Relaxed point defects in NaNi2Al (P63/mmc)

Each is one defect in a periodic cell, named by the atoms that it adds and removes. Nearby atoms may have rearranged, and its site needn't be the most stable one. Unless it was free, the lattice is the bulk crystal's, which may come from another functional.

One Na vacancy (Al14Na13Ni28), relaxed in r2SCAN:
55
Lattice="-2.0436 -10.6186 0 10.2178 3.5395 0 -2.0436 3.5395 10.2164" pbc="T T T"
Al 4.105 -7.074 0.037
Al 8.174 -0.012 0.009
Ni 4.102 -2.364 0.119
Ni 0.007 -2.34 0.111
Al -2.036 -10.511 0.22
Al -0.09 -7.118 0.24
Ni 2.036 -5.898 0.198
Ni 6.13 1.177 0.198
Al 6.223 -3.604 0.267
Ni 0.013 -9.436 0.48
Ni 6.131 -5.916 0.59
Ni 8.17 -2.348 0.559
Ni 8.192 -4.726 1.37
Na 3.97 -4.691 2.546
Na 0.044 -4.635 2.545
Na 2.104 -1.25 2.514
Na 8.149 2.255 2.545
Na 4.142 2.351 2.539
Na 6.086 -1.122 2.575
Ni -2.043 -8.238 3.717
Ni 6.121 -5.906 4.5
Ni 2.064 1.184 4.541
Ni -2.055 -5.884 4.6
Al -0.094 -7.122 4.845
Al 0.007 0.115 4.813
Ni 2.033 -5.902 4.883
Al 6.219 -3.602 4.871
Ni 0 -2.343 4.892
Ni 4.106 -2.362 4.979
Ni 6.134 1.176 4.968
Al -2.044 -3.55 5.13
Al 4.079 0.013 5.112
Al 6.147 3.544 5.058
Al 2.046 -3.537 5.158
Ni -0.006 -4.752 5.318
Ni 4.125 -4.714 5.313
Ni 2.015 -1.148 5.3
Ni 4.046 2.385 5.311
Ni 8.218 2.398 5.306
Ni 6.14 -1.228 5.367
Na 2.137 1.124 7.538
Na 8.106 4.721 7.521
Na 2.022 -5.924 7.647
Na -1.965 -5.859 7.651
Na -0.028 -2.344 7.652
Na 4.056 -2.405 7.788
Na 6.131 1.254 7.777
Ni -0.021 2.391 9.938
Ni -0.037 -4.693 9.984
Ni -2.053 -1.212 9.986
Ni 2.092 -1.175 9.997
Ni 4.099 2.31 10.008
Ni 6.167 5.93 9.995
Al 0.006 0.001 10.104
Al 2.035 3.553 10.181

One Ni vacancy (Al14Na14Ni27), relaxed in r2SCAN:
55
Lattice="-2.0436 -10.6186 0 10.2178 3.5395 0 -2.0436 3.5395 10.2164" pbc="T T T"
Al 0.001 -7.078 0.042
Al 4.088 -7.079 0.006
Al 6.133 -3.541 0.042
Al 0.001 0 0.001
Al 8.173 -0.001 0.015
Ni 0.003 -9.443 0.245
Ni 2.046 -5.894 0.239
Ni 0.003 -2.361 0.212
Ni 4.083 -2.358 0.212
Ni 6.128 1.179 0.236
Ni 6.132 -5.904 0.275
Ni 8.174 -2.357 0.286
Na 2.045 -1.188 2.538
Na -2.041 -8.264 2.643
Na 0.013 -4.709 2.558
Na 4.073 -4.711 2.555
Na 6.109 -1.174 2.559
Na 8.184 2.349 2.555
Na 4.097 2.359 2.555
Ni -2.051 -5.871 4.798
Ni 2.071 1.17 4.794
Ni 8.152 4.699 4.791
Ni 2.034 -5.904 4.9
Ni -0.001 -2.35 4.902
Ni 4.096 -2.365 4.911
Ni 6.13 1.178 4.925
Al -0.08 -7.114 5.083
Al 6.199 -3.592 5.083
Al -2.044 -3.538 5.113
Al 2.043 -3.54 5.116
Al 4.089 -0.002 5.114
Al 0.009 0.085 5.081
Al 6.128 3.537 5.108
Ni -0.007 -4.735 5.344
Ni 4.103 -4.719 5.342
Ni 2.033 -1.167 5.335
Ni 6.134 -1.209 5.346
Ni 4.06 2.37 5.341
Ni 8.196 2.377 5.341
Na 2.132 1.127 7.641
Na 8.087 4.672 7.64
Na 2.023 -5.908 7.668
Na -2.049 -5.798 7.656
Na 4.109 -2.372 7.687
Na 0.003 -2.341 7.669
Na 6.132 1.174 7.698
Ni -0.001 2.362 9.949
Ni -0.002 -4.715 9.979
Ni -2.046 -1.183 9.983
Ni 2.05 -1.18 9.979
Ni 6.132 -1.178 10.031
Ni 4.089 2.356 9.984
Ni 6.13 5.898 9.98
Al 0.001 0 10.178
Al 2.043 3.54 10.188

One Al vacancy (Al13Na14Ni28, net moment 2.5 μB), relaxed in r2SCAN:
55
Lattice="-2.0436 -10.6186 0 10.2178 3.5395 0 -2.0436 3.5395 10.2164" pbc="T T T"
Al 6.12 -3.562 0.006
Al 4.073 0.021 0.007
Al 8.199 0.002 0.008
Ni -0.091 -9.478 0.209
Ni 6.211 -5.958 0.208
Ni 2.044 -5.899 0.227
Ni 8.159 -2.393 0.198
Ni 0.011 -2.261 0.211
Ni 4.065 -2.33 0.2
Ni 6.167 1.184 0.202
Na 6.132 -1.178 2.547
Na -2.041 -8.3 2.56
Na 0.001 -4.726 2.563
Na 4.077 -4.718 2.561
Na 2.01 -1.163 2.564
Na 4.092 2.365 2.559
Na 8.208 2.38 2.563
Ni -2.043 -5.898 4.864
Ni 2.044 -5.899 4.871
Ni 0 -2.359 4.874
Ni 4.086 -2.36 4.864
Ni 2.042 1.179 4.865
Ni 6.131 1.18 4.863
Ni 8.175 4.718 4.867
Al 0 -7.08 5.108
Al -2.044 -3.54 5.108
Al 2.043 -3.54 5.115
Al 6.13 -3.54 5.087
Al 0 0 5.13
Al 4.087 0 5.102
Al 6.131 3.54 5.108
Ni -2.045 -8.257 5.35
Ni 6.13 -1.181 5.343
Ni 4.087 2.359 5.345
Ni 0 -4.72 5.353
Ni 4.089 -4.719 5.351
Ni 2.045 -1.18 5.352
Ni 8.173 2.359 5.352
Na -2.078 -5.92 7.653
Na 2.038 -5.905 7.658
Na -0.001 -2.362 7.669
Na 4.12 -2.377 7.653
Na 2.053 1.178 7.656
Na 6.13 1.186 7.653
Na 8.172 4.761 7.656
Ni -0.037 -4.723 10.015
Ni 6.12 -1.278 10.005
Ni 2.065 -1.21 10.016
Ni -2.029 -1.146 10.018
Ni -0.08 2.418 10.008
Ni 4.087 2.36 9.989
Ni 6.222 5.939 10.007
Al 2.058 -3.56 10.209
Al -2.069 -3.542 10.208
Al 0.011 0.023 10.21
